Relaxed structures from a DFT study of the Σ77 (8-23)[11-2] symmetric tilt grain boundary in fcc Rh

They can include metastable forms and reference structures, such as a clean host or a free molecule. Learned potentials proposed many of the starting structures, and made any amorphous part.

One form of the boundary (Rh112), relaxed in r2SCAN:
112
Lattice="4.6548 0 0 -1.5516 13.6152 0 0 0 24.8479" pbc="T T T"
Rh 2.318 12.713 0.153
Rh 3.118 1.728 0.293
Rh 2.365 4.318 0.445
Rh 1.552 6.808 0.751
Rh 0.738 9.297 1.057
Rh -0.015 11.887 1.208
Rh 0.785 0.903 1.348
Rh 0.027 3.525 1.529
Rh 3.888 6.042 1.827
Rh 3.06 8.511 2.18
Rh 2.304 11.085 2.312
Rh 3.104 0.088 2.429
Rh 2.342 2.739 2.609
Rh 1.571 5.288 2.896
Rh 0.727 7.732 3.305
Rh -0.022 10.293 3.416
Rh -0.777 12.898 3.503
Rh 0.031 1.91 3.621
Rh 3.909 4.54 3.932
Rh 3.032 6.934 4.529
Rh 2.301 9.511 4.598
Rh 1.527 12.096 4.646
Rh 2.314 1.085 4.703
Rh 1.547 3.75 5.02
Rh 0.682 6.137 5.623
Rh 4.615 0.33 5.719
Rh -0.036 8.747 5.661
Rh -0.815 11.363 5.693
Rh 3.833 2.898 5.797
Rh 1.516 2.096 6.963
Rh 2.959 5.294 6.963
Rh 2.287 7.973 6.963
Rh 1.511 10.605 6.963
Rh 0.751 13.199 6.963
Rh 3.833 2.898 8.129
Rh 4.615 0.33 8.207
Rh -0.815 11.363 8.233
Rh 0.682 6.137 8.302
Rh -0.036 8.747 8.265
Rh 1.547 3.75 8.906
Rh 2.314 1.085 9.222
Rh 2.301 9.511 9.327
Rh 1.527 12.096 9.279
Rh 3.032 6.934 9.397
Rh 3.909 4.54 9.993
Rh 0.031 1.91 10.304
Rh -0.777 12.898 10.423
Rh -0.022 10.293 10.509
Rh 0.727 7.732 10.62
Rh 1.571 5.288 11.029
Rh 2.342 2.739 11.316
Rh 3.104 0.088 11.496
Rh 2.304 11.085 11.614
Rh 3.06 8.511 11.745
Rh 3.888 6.042 12.098
Rh 0.027 3.525 12.396
Rh 0.785 0.903 12.577
Rh -0.015 11.887 12.717
Rh 0.738 9.297 12.869
Rh 1.552 6.808 13.175
Rh 2.365 4.318 13.481
Rh 3.118 1.728 13.632
Rh 2.318 12.713 13.772
Rh 3.077 10.091 13.953
Rh -0.785 7.574 14.251
Rh 0.043 5.104 14.604
Rh 0.8 2.531 14.736
Rh -0.001 13.527 14.853
Rh 0.761 10.876 15.033
Rh 1.532 8.327 15.32
Rh 2.376 5.883 15.729
Rh 3.125 3.323 15.84
Rh 3.88 0.717 15.927
Rh 3.072 11.705 16.045
Rh -0.805 9.075 16.356
Rh 0.802 4.104 17.022
Rh 0.071 6.681 16.952
Rh 1.576 1.519 17.07
Rh 0.789 12.53 17.127
Rh 1.556 9.865 17.444
Rh 2.421 7.478 18.047
Rh 3.918 2.252 18.117
Rh 3.139 4.869 18.085
Rh -1.512 13.285 18.143
Rh -0.73 10.717 18.221
Rh 2.352 0.416 19.387
Rh 1.593 3.011 19.387
Rh 0.816 5.642 19.387
Rh 0.144 8.321 19.387
Rh 1.587 11.519 19.387
Rh -0.73 10.717 20.553
Rh -1.512 13.285 20.63
Rh 3.918 2.252 20.657
Rh 3.139 4.869 20.689
Rh 2.421 7.478 20.726
Rh 1.556 9.865 21.33
Rh 0.789 12.53 21.646
Rh 1.576 1.519 21.703
Rh 0.802 4.104 21.751
Rh 0.071 6.681 21.821
Rh -0.805 9.075 22.417
Rh 3.072 11.705 22.728
Rh 3.88 0.717 22.847
Rh 3.125 3.323 22.933
Rh 2.376 5.883 23.044
Rh 1.532 8.327 23.453
Rh 0.761 10.876 23.74
Rh -0.001 13.527 23.92
Rh 0.8 2.531 24.038
Rh 0.043 5.104 24.169
Rh -0.785 7.574 24.522
Rh 3.077 10.091 24.82

One form of the boundary (Rh116), relaxed in r2SCAN:
116
Lattice="4.6548 0 0 -1.5516 13.6152 0 0 0 25.7025" pbc="T T T"
Rh 0.748 10.202 0.077
Rh -0.012 12.742 0.253
Rh 0.806 1.693 0.358
Rh 0.016 4.226 0.614
Rh -0.776 6.808 0.868
Rh 3.087 9.389 1.122
Rh 2.298 11.922 1.378
Rh 3.116 0.873 1.483
Rh 2.355 3.413 1.659
Rh 1.563 6.017 1.917
Rh 0.771 8.602 2.191
Rh -0.038 11.112 2.498
Rh 0.767 0.059 2.611
Rh 0.026 2.62 2.738
Rh 3.897 5.239 2.969
Rh 3.115 7.83 3.248
Rh 2.291 10.304 3.619
Rh 1.54 12.866 3.735
Rh 2.35 1.819 3.828
Rh 1.596 4.407 3.965
Rh 0.804 7.076 4.278
Rh -0.054 9.5 4.838
Rh -0.795 12.07 4.926
Rh -0.005 1.021 4.974
Rh 3.887 3.6 5.044
Rh 3.108 6.281 5.355
Rh 2.254 8.693 5.93
Rh 2.305 0.29 6.023
Rh 1.524 11.304 5.989
Rh 1.533 2.851 6.054
Rh 0.743 5.422 6.129
Rh 3.875 2.113 7.294
Rh 3.085 4.623 7.294
Rh -0.132 7.841 7.294
Rh -0.811 10.52 7.294
Rh 3.076 13.15 7.294
Rh 1.533 2.851 8.533
Rh 0.743 5.422 8.458
Rh 2.305 0.29 8.564
Rh 1.524 11.304 8.598
Rh 2.254 8.693 8.658
Rh 3.108 6.281 9.232
Rh 3.887 3.6 9.544
Rh -0.005 1.021 9.613
Rh -0.054 9.5 9.749
Rh -0.795 12.07 9.661
Rh 0.804 7.076 10.309
Rh 1.596 4.407 10.622
Rh 2.35 1.819 10.759
Rh 1.54 12.866 10.852
Rh 2.291 10.304 10.968
Rh 3.115 7.83 11.339
Rh 3.897 5.239 11.618
Rh 0.026 2.62 11.849
Rh 0.767 0.059 11.977
Rh -0.038 11.112 12.089
Rh 0.771 8.602 12.396
Rh 1.563 6.017 12.67
Rh 2.355 3.413 12.929
Rh 3.116 0.873 13.104
Rh 2.298 11.922 13.209
Rh 3.087 9.389 13.465
Rh -0.776 6.808 13.719
Rh 0.016 4.226 13.973
Rh 0.806 1.693 14.229
Rh -0.012 12.742 14.334
Rh 0.748 10.202 14.51
Rh 1.54 7.598 14.769
Rh 2.332 5.014 15.042
Rh 3.141 2.503 15.35
Rh 2.336 13.556 15.462
Rh 3.078 10.995 15.589
Rh -0.794 8.376 15.82
Rh -0.012 5.785 16.1
Rh 0.813 3.311 16.47
Rh 1.563 0.75 16.587
Rh 0.753 11.796 16.679
Rh 1.507 9.209 16.816
Rh 2.3 6.539 17.129
Rh 3.157 4.115 17.689
Rh 3.898 1.545 17.778
Rh 3.108 12.594 17.825
Rh -0.784 10.015 17.895
Rh -0.005 7.334 18.206
Rh 1.58 2.311 18.84
Rh 0.849 4.922 18.781
Rh 1.57 10.764 18.905
Rh 0.798 13.325 18.875
Rh 2.36 8.193 18.98
Rh 0.027 0.465 20.145
Rh 3.914 3.095 20.145
Rh 3.235 5.774 20.145
Rh 0.018 8.992 20.145
Rh -0.772 11.502 20.145
Rh 2.36 8.193 21.309
Rh 1.58 2.311 21.45
Rh 1.57 10.764 21.384
Rh 0.798 13.325 21.415
Rh 0.849 4.922 21.509
Rh -0.005 7.334 22.084
Rh -0.784 10.015 22.395
Rh 3.898 1.545 22.512
Rh 3.108 12.594 22.464
Rh 3.157 4.115 22.601
Rh 2.3 6.539 23.161
Rh 1.507 9.209 23.473
Rh 0.753 11.796 23.611
Rh 1.563 0.75 23.703
Rh 0.813 3.311 23.819
Rh -0.012 5.785 24.19
Rh -0.794 8.376 24.469
Rh 3.078 10.995 24.701
Rh 2.336 13.556 24.828
Rh 3.141 2.503 24.94
Rh 2.332 5.014 25.247
Rh 1.54 7.598 25.521

One form of the boundary (Rh110), relaxed in r2SCAN:
110
Lattice="4.6548 0 0 -1.5516 13.6152 0 0 0 24.3996" pbc="T T T"
Rh 3.104 0.912 0.182
Rh 2.339 3.52 0.409
Rh 1.571 6.031 0.657
Rh 0.751 8.519 0.923
Rh -0.004 11.083 1.05
Rh 0.779 0.092 1.22
Rh 0.012 2.728 1.46
Rh 3.919 5.248 1.764
Rh 3.067 7.739 2.03
Rh 2.326 10.302 2.145
Rh 1.551 12.889 2.266
Rh 2.323 1.939 2.512
Rh 1.6 4.452 2.899
Rh 0.725 6.964 3.224
Rh -0.024 9.518 3.305
Rh -0.794 12.092 3.366
Rh -0.061 1.088 3.498
Rh 4.005 3.631 3.869
Rh 3.041 6.177 4.285
Rh 2.296 8.774 4.366
Rh 1.519 11.352 4.4
Rh 2.258 0.319 4.456
Rh 0.644 2.221 5.654
Rh 2.347 3.864 5.654
Rh 0.539 5.538 5.654
Rh -0.032 8.071 5.654
Rh -0.806 10.628 5.654
Rh 3.041 13.196 5.654
Rh 2.258 0.319 6.853
Rh 2.296 8.774 6.943
Rh 1.519 11.352 6.908
Rh 3.041 6.177 7.023
Rh 4.005 3.631 7.44
Rh -0.061 1.088 7.811
Rh -0.794 12.092 7.942
Rh -0.024 9.518 8.004
Rh 0.725 6.964 8.085
Rh 1.6 4.452 8.41
Rh 2.323 1.939 8.797
Rh 1.551 12.889 9.043
Rh 2.326 10.302 9.164
Rh 3.067 7.739 9.279
Rh 3.919 5.248 9.545
Rh 0.012 2.728 9.849
Rh 0.779 0.092 10.089
Rh -0.004 11.083 10.258
Rh 0.751 8.519 10.386
Rh 1.571 6.031 10.652
Rh 2.339 3.52 10.899
Rh 3.104 0.912 11.127
Rh 2.322 11.884 11.334
Rh 3.087 9.307 11.518
Rh -0.776 6.808 11.754
Rh 0.017 4.308 11.99
Rh 0.781 1.731 12.174
Rh -0.001 12.703 12.382
Rh 0.765 10.095 12.609
Rh 1.532 7.584 12.857
Rh 2.353 5.097 13.122
Rh 3.107 2.532 13.25
Rh 2.324 13.523 13.42
Rh 3.091 10.887 13.66
Rh -0.816 8.368 13.963
Rh 0.037 5.876 14.23
Rh 0.777 3.313 14.345
Rh 1.552 0.726 14.466
Rh 0.78 11.677 14.711
Rh 1.503 9.163 15.098
Rh 2.378 6.651 15.424
Rh 3.127 4.097 15.504
Rh 3.897 1.524 15.566
Rh 3.164 12.527 15.698
Rh -0.901 9.984 16.068
Rh 0.062 7.438 16.485
Rh 1.584 2.263 16.6
Rh 0.808 4.841 16.565
Rh 0.846 13.296 16.656
Rh 0.062 0.419 17.854
Rh 3.909 2.987 17.854
Rh 3.135 5.545 17.854
Rh 2.564 8.077 17.854
Rh 0.756 9.751 17.854
Rh 2.459 11.394 17.854
Rh 1.584 2.263 19.108
Rh 0.808 4.841 19.143
Rh 0.846 13.296 19.052
Rh 0.062 7.438 19.223
Rh -0.901 9.984 19.64
Rh 3.164 12.527 20.011
Rh 3.897 1.524 20.142
Rh 3.127 4.097 20.204
Rh 2.378 6.651 20.284
Rh 1.503 9.163 20.61
Rh 0.78 11.677 20.997
Rh 1.552 0.726 21.243
Rh 0.777 3.313 21.364
Rh 0.037 5.876 21.478
Rh -0.816 8.368 21.745
Rh 3.091 10.887 22.049
Rh 2.324 13.523 22.289
Rh 3.107 2.532 22.458
Rh 2.353 5.097 22.586
Rh 1.532 7.584 22.852
Rh 0.765 10.095 23.099
Rh -0.001 12.703 23.326
Rh 0.781 1.731 23.534
Rh 0.017 4.308 23.718
Rh -0.776 6.808 23.954
Rh 3.087 9.307 24.19
Rh 2.322 11.884 24.374

One form of the boundary (Rh226), relaxed in r2SCAN:
226
Lattice="9.3096 0 0 3.1032 13.6152 0 0 0 25.0408" pbc="T T T"
Rh 6.991 12.713 0.154
Rh 11.639 12.723 0.17
Rh 3.139 1.712 0.285
Rh 7.78 1.721 0.306
Rh 2.369 4.28 0.503
Rh 7.02 4.302 0.469
Rh 1.566 6.802 0.766
Rh 6.222 6.805 0.77
Rh 10.081 9.329 1.029
Rh 5.424 9.315 1.056
Rh 4.659 11.891 1.22
Rh 9.302 11.9 1.245
Rh 0.8 0.89 1.361
Rh 5.451 0.896 1.366
Rh 4.691 3.507 1.563
Rh 9.342 3.5 1.553
Rh 3.911 6.044 1.858
Rh 8.551 6.032 1.854
Rh 3.106 8.542 2.159
Rh 7.758 8.533 2.159
Rh 6.974 11.086 2.332
Rh 11.63 11.089 2.329
Rh 3.112 0.079 2.451
Rh 7.762 0.08 2.46
Rh 2.36 2.687 2.616
Rh 7.005 2.716 2.637
Rh 1.587 5.279 2.896
Rh 6.24 5.279 2.93
Rh 10.088 7.786 3.206
Rh 5.441 7.76 3.285
Rh 4.654 10.294 3.444
Rh 9.302 10.3 3.442
Rh 3.888 12.878 3.534
Rh 8.524 12.876 3.539
Rh 9.342 1.855 3.639
Rh 4.691 1.883 3.656
Rh 8.561 4.502 3.945
Rh 3.914 4.512 3.965
Rh 3.144 6.994 4.406
Rh 7.774 6.95 4.466
Rh 2.321 9.514 4.629
Rh 6.983 9.505 4.635
Rh 6.958 1.043 4.746
Rh 6.195 12.082 4.698
Rh 10.849 12.082 4.689
Rh 2.325 1.049 4.755
Rh 1.583 3.664 4.922
Rh 6.205 3.714 5.036
Rh 10.175 6.287 5.346
Rh 5.432 6.176 5.526
Rh 4.65 8.744 5.702
Rh 9.304 8.726 5.7
Rh 3.858 11.345 5.745
Rh 8.516 11.337 5.747
Rh 4.627 0.308 5.775
Rh 9.278 0.295 5.771
Rh 8.472 2.821 5.82
Rh 3.866 2.856 5.851
Rh 3.15 5.342 6.673
Rh 1.502 2.118 7.035
Rh 6.179 2.085 7.027
Rh 9.88 4.563 7.035
Rh 6.941 7.939 7.022
Rh 6.183 10.569 7.025
Rh 10.825 10.593 7.026
Rh 5.399 13.183 7.027
Rh 10.06 13.178 7.023
Rh 7.342 5.201 7.052
Rh 2.288 7.949 7.054
Rh 8.433 2.835 8.237
Rh 3.806 2.936 8.19
Rh 4.607 0.33 8.271
Rh 9.261 0.301 8.277
Rh 4.62 8.734 8.346
Rh 9.276 8.726 8.346
Rh 3.843 11.348 8.303
Rh 8.493 11.347 8.303
Rh 5.249 6.144 8.356
Rh 10.126 6.271 8.716
Rh 6.162 3.748 9.011
Rh 1.543 3.661 9.162
Rh 6.933 1.042 9.303
Rh 2.31 1.061 9.295
Rh 6.178 12.086 9.35
Rh 2.291 9.519 9.418
Rh 6.957 9.503 9.422
Rh 10.829 12.09 9.362
Rh 7.684 6.927 9.517
Rh 3.085 6.993 9.648
Rh 3.884 4.53 10.103
Rh 8.524 4.518 10.111
Rh 4.663 1.904 10.376
Rh 9.313 1.855 10.41
Rh 3.869 12.882 10.512
Rh 8.501 12.885 10.509
Rh 4.627 10.295 10.602
Rh 9.275 10.304 10.61
Rh 5.407 7.743 10.743
Rh 10.034 7.792 10.842
Rh 6.205 5.279 11.143
Rh 1.554 5.292 11.158
Rh 2.335 2.687 11.442
Rh 6.973 2.717 11.406
Rh 3.088 0.086 11.594
Rh 7.741 0.085 11.59
Rh 6.945 11.089 11.715
Rh 11.605 11.094 11.719
Rh 3.069 8.546 11.887
Rh 7.718 8.532 11.89
Rh 8.518 6.038 12.208
Rh 3.88 6.053 12.205
Rh 4.661 3.508 12.496
Rh 9.31 3.501 12.49
Rh 0.773 0.892 12.69
Rh 5.422 0.902 12.674
Rh 4.633 11.894 12.827
Rh 9.274 11.903 12.805
Rh 5.393 9.313 12.989
Rh 10.044 9.336 13.023
Rh 6.191 6.81 13.29
Rh 10.846 6.814 13.286
Rh 2.332 4.286 13.55
Rh 6.988 4.301 13.577
Rh 7.753 1.724 13.741
Rh 3.111 1.715 13.766
Rh 6.962 12.719 13.887
Rh 11.613 12.725 13.882
Rh 3.071 10.115 14.073
Rh 7.722 10.108 14.083
Rh 3.862 7.583 14.374
Rh 8.501 7.571 14.378
Rh 4.655 5.082 14.679
Rh 9.307 5.073 14.679
Rh 0.782 2.527 14.849
Rh 5.439 2.529 14.852
Rh 4.651 13.536 14.98
Rh 9.3 13.536 14.971
Rh 10.053 10.928 15.137
Rh 5.407 10.899 15.157
Rh 10.826 8.336 15.416
Rh 6.173 8.336 15.451
Rh 2.325 5.83 15.726
Rh 6.972 5.855 15.805
Rh 3.111 3.315 15.962
Rh 7.758 3.321 15.964
Rh 3.888 0.739 16.06
Rh 8.525 0.737 16.055
Rh 7.722 11.733 16.176
Rh 3.071 11.76 16.159
Rh 3.852 9.113 16.466
Rh 8.499 9.103 16.485
Rh 9.269 6.621 16.926
Rh 4.638 6.665 16.987
Rh 10.092 4.101 17.15
Rh 1.564 1.533 17.21
Rh 6.218 1.534 17.218
Rh 5.43 4.111 17.155
Rh 5.455 12.572 17.267
Rh 10.088 12.566 17.276
Rh 10.829 9.951 17.443
Rh 6.208 9.901 17.557
Rh 2.237 7.328 17.867
Rh 6.98 7.439 18.046
Rh 3.108 4.889 18.22
Rh 7.762 4.871 18.223
Rh 3.897 2.278 18.268
Rh 8.555 2.27 18.266
Rh 3.941 10.795 18.341
Rh 3.134 13.32 18.292
Rh 7.786 13.307 18.296
Rh 8.547 10.759 18.372
Rh 9.263 8.273 19.193
Rh 2.353 0.437 19.544
Rh 7.013 0.432 19.548
Rh 1.587 3.023 19.547
Rh 6.23 3.046 19.545
Rh 5.472 5.676 19.542
Rh 6.234 11.53 19.548
Rh 10.124 5.666 19.574
Rh 5.071 8.414 19.572
Rh 2.533 9.052 19.556
Rh 10.911 11.498 19.555
Rh 8.607 10.679 20.71
Rh 3.919 2.268 20.823
Rh 8.57 2.267 20.823
Rh 3.979 10.78 20.758
Rh 3.152 13.314 20.797
Rh 7.806 13.285 20.791
Rh 3.137 4.889 20.867
Rh 7.793 4.881 20.867
Rh 7.164 7.471 20.876
Rh 2.287 7.345 21.237
Rh 6.25 9.868 21.532
Rh 10.87 9.954 21.682
Rh 5.479 12.573 21.823
Rh 10.103 12.554 21.815
Rh 1.584 1.525 21.882
Rh 6.235 1.53 21.87
Rh 5.455 4.112 21.942
Rh 10.122 4.096 21.939
Rh 4.729 6.688 22.038
Rh 9.328 6.622 22.168
Rh 3.889 9.097 22.631
Rh 8.529 9.085 22.623
Rh 7.749 11.711 22.897
Rh 3.1 11.76 22.931
Rh 3.912 0.73 23.03
Rh 8.544 0.734 23.033
Rh 3.137 3.311 23.13
Rh 7.786 3.32 23.122
Rh 7.005 5.872 23.264
Rh 2.379 5.823 23.362
Rh 6.208 8.336 23.664
Rh 10.858 8.323 23.679
Rh 5.44 10.898 23.926
Rh 10.078 10.928 23.962
Rh 4.672 13.531 24.111
Rh 9.325 13.529 24.115
Rh 0.808 2.522 24.24
Rh 5.468 2.526 24.235
Rh 4.694 5.083 24.411
Rh 9.344 5.07 24.407
Rh 3.895 7.577 24.728
Rh 8.532 7.562 24.725
Rh 3.103 10.114 25.01
Rh 7.752 10.107 25.016

The cleaved cell (Rh112, net moment 2.9 μB), relaxed in r2SCAN:
112
Lattice="4.6548 0 0 -1.5516 13.6152 0 0 0 37.8479" pbc="T T F"
Rh 1.533 1.994 6.926
Rh 0.748 13.082 7.147
Rh 1.52 10.532 7.351
Rh 2.31 7.953 7.555
Rh 3.094 5.394 7.738
Rh 3.869 2.833 7.89
Rh -0.021 0.257 8.045
Rh -0.789 11.307 8.256
Rh -0.004 8.746 8.458
Rh 0.778 6.175 8.664
Rh 1.538 3.651 8.892
Rh 2.339 1.084 9.178
Rh 1.577 12.109 9.402
Rh 2.351 9.545 9.605
Rh 3.129 6.979 9.795
Rh 3.894 4.424 10.015
Rh 0.013 1.888 10.254
Rh -0.77 12.927 10.453
Rh 0.001 10.331 10.672
Rh 0.783 7.75 10.879
Rh 1.562 5.203 11.095
Rh 2.334 2.669 11.328
Rh 3.096 0.092 11.513
Rh 2.323 11.121 11.735
Rh 3.101 8.54 11.945
Rh 3.883 5.996 12.171
Rh 0.012 3.482 12.416
Rh 0.767 0.911 12.589
Rh -0.011 11.923 12.799
Rh 0.766 9.33 13.019
Rh 1.551 6.788 13.271
Rh 2.351 4.29 13.532
Rh 3.104 1.728 13.687
Rh 2.314 12.748 13.859
Rh 3.094 10.126 14.094
Rh -0.779 7.561 14.351
Rh 0.034 5.074 14.662
Rh 0.79 2.523 14.797
Rh -0.013 13.553 14.918
Rh 0.763 10.912 15.14
Rh 1.54 8.332 15.418
Rh 2.366 5.877 15.795
Rh 3.116 3.33 15.913
Rh 3.867 0.746 16.004
Rh 3.067 11.748 16.142
Rh -0.798 9.08 16.456
Rh 0.062 6.674 17.022
Rh 1.564 1.542 17.147
Rh 0.798 4.11 17.099
Rh 0.783 12.571 17.215
Rh 1.561 9.877 17.531
Rh 2.411 7.474 18.114
Rh 3.907 2.271 18.198
Rh 3.135 4.871 18.164
Rh 3.136 13.317 18.226
Rh -0.722 10.745 18.3
Rh 0.142 8.332 19.443
Rh 2.337 0.444 19.466
Rh 1.578 3.028 19.467
Rh 0.811 5.657 19.471
Rh 1.576 11.55 19.467
Rh -0.75 10.744 20.628
Rh 3.896 2.28 20.735
Rh 3.124 13.324 20.706
Rh 3.125 4.888 20.769
Rh 2.405 7.495 20.815
Rh 1.542 9.886 21.4
Rh 0.769 12.569 21.717
Rh 1.553 1.549 21.786
Rh 0.788 4.121 21.832
Rh 0.053 6.688 21.908
Rh -0.813 9.093 22.487
Rh 3.056 11.751 22.8
Rh 3.859 0.744 22.932
Rh 3.11 3.329 23.018
Rh 2.361 5.88 23.134
Rh 1.524 8.337 23.513
Rh 0.75 10.922 23.783
Rh -0.023 13.561 23.998
Rh 0.777 2.543 24.132
Rh 0.02 5.099 24.272
Rh -0.796 7.58 24.592
Rh 3.074 10.132 24.864
Rh 2.297 12.756 25.097
Rh 3.09 1.727 25.249
Rh 2.339 4.295 25.402
Rh 1.538 6.796 25.673
Rh 0.753 9.34 25.913
Rh -0.023 11.932 26.129
Rh 0.76 0.911 26.341
Rh 0.006 3.481 26.498
Rh 3.877 5.995 26.753
Rh 3.094 8.544 26.98
Rh 2.309 11.138 27.195
Rh 3.093 0.134 27.413
Rh 2.334 2.706 27.583
Rh 1.556 5.229 27.823
Rh 0.785 7.779 28.058
Rh 0.005 10.35 28.251
Rh -0.766 12.923 28.451
Rh 0.002 1.906 28.666
Rh 3.857 4.455 28.95
Rh 3.091 6.972 29.182
Rh 2.308 9.549 29.396
Rh 1.52 12.116 29.606
Rh 2.293 1.07 29.81
Rh 1.532 3.643 29.962
Rh 0.755 6.194 30.113
Rh -0.033 8.752 30.298
Rh -0.826 11.342 30.5
Rh 4.614 0.284 30.702
Rh 3.85 2.811 30.921

The cleaved cell (Rh112, net moment 3.6 μB), relaxed in r2SCAN:
112
Lattice="4.6548 0 0 -1.5516 13.6152 0 0 0 37.8479" pbc="T T F"
Rh 1.475 2.037 6.526
Rh 3.835 2.789 7.477
Rh -0.009 0.26 7.709
Rh -0.806 11.32 7.962
Rh -0.028 8.744 8.169
Rh 0.755 6.191 8.353
Rh 1.54 3.683 8.452
Rh 2.324 1.023 8.671
Rh 1.541 12.103 8.867
Rh 2.313 9.541 9.074
Rh 3.095 6.972 9.287
Rh 3.86 4.449 9.527
Rh 0.012 1.892 9.794
Rh -0.756 12.906 10.008
Rh 0.009 10.329 10.222
Rh 0.792 7.767 10.413
Rh 1.56 5.214 10.627
Rh 2.338 2.695 10.866
Rh 3.101 0.124 11.048
Rh 2.32 11.131 11.274
Rh 3.101 8.535 11.491
Rh 3.884 5.986 11.715
Rh 0.013 3.467 11.957
Rh 0.762 0.898 12.119
Rh -0.008 11.923 12.339
Rh 0.764 9.332 12.56
Rh 1.546 6.795 12.808
Rh 2.342 4.286 13.053
Rh 3.095 1.712 13.208
Rh 2.313 12.738 13.386
Rh 3.085 10.123 13.607
Rh -0.787 7.57 13.878
Rh 0.024 5.085 14.184
Rh 0.783 2.534 14.327
Rh -0.016 13.558 14.462
Rh 0.759 10.918 14.685
Rh 1.534 8.332 14.959
Rh 2.363 5.869 15.323
Rh 3.113 3.32 15.441
Rh 3.866 0.74 15.532
Rh 3.066 11.746 15.674
Rh -0.803 9.084 15.988
Rh 0.791 4.112 16.625
Rh 0.056 6.677 16.556
Rh 1.558 1.543 16.678
Rh 0.778 12.566 16.75
Rh 1.551 9.877 17.069
Rh 3.9 2.275 17.729
Rh 3.128 4.878 17.691
Rh 2.406 7.483 17.65
Rh -0.735 10.742 17.837
Rh 3.129 13.32 17.762
Rh 2.337 0.446 19.002
Rh 1.577 3.029 18.997
Rh 0.81 5.655 18.995
Rh 0.144 8.334 19.016
Rh 1.575 11.552 19.003
Rh -0.737 10.751 20.166
Rh 3.131 13.323 20.242
Rh 3.901 2.277 20.267
Rh 3.13 4.879 20.298
Rh 2.411 7.484 20.351
Rh 1.552 9.885 20.936
Rh 1.558 1.549 21.32
Rh 0.776 12.575 21.253
Rh 0.793 4.118 21.362
Rh 0.06 6.684 21.437
Rh -0.806 9.09 22.017
Rh 3.057 11.76 22.332
Rh 3.86 0.753 22.462
Rh 3.113 3.338 22.551
Rh 2.361 5.884 22.665
Rh 1.532 8.338 23.054
Rh 0.758 10.921 23.329
Rh -0.019 13.559 23.546
Rh 0.784 2.531 23.667
Rh 0.03 5.086 23.798
Rh -0.786 7.569 24.113
Rh 3.088 10.135 24.373
Rh 2.304 12.766 24.624
Rh 3.097 1.739 24.78
Rh 2.347 4.296 24.929
Rh 1.545 6.789 25.205
Rh 0.761 9.34 25.448
Rh -0.019 11.934 25.669
Rh 0.763 0.926 25.878
Rh 0.006 3.488 26.051
Rh 3.879 6.001 26.29
Rh 3.098 8.547 26.521
Rh 2.318 11.125 26.735
Rh 3.09 0.105 26.951
Rh 2.33 2.68 27.145
Rh 1.558 5.215 27.359
Rh 0.778 7.763 27.586
Rh 0.004 10.352 27.801
Rh -0.775 12.935 28.006
Rh 0.007 1.894 28.222
Rh 3.9 4.435 28.451
Rh 3.122 6.982 28.656
Rh 2.351 9.547 28.852
Rh 1.56 12.132 29.073
Rh 2.304 1.104 29.351
Rh 1.545 3.632 29.581
Rh 0.766 6.187 29.807
Rh -0.013 8.743 30.001
Rh -0.8 11.312 30.208
Rh -0.02 0.288 30.352
Rh 3.859 2.847 30.507
Rh 3.083 5.399 30.704
Rh 2.299 7.965 30.906
Rh 1.52 10.522 31.109
Rh 0.745 13.061 31.322
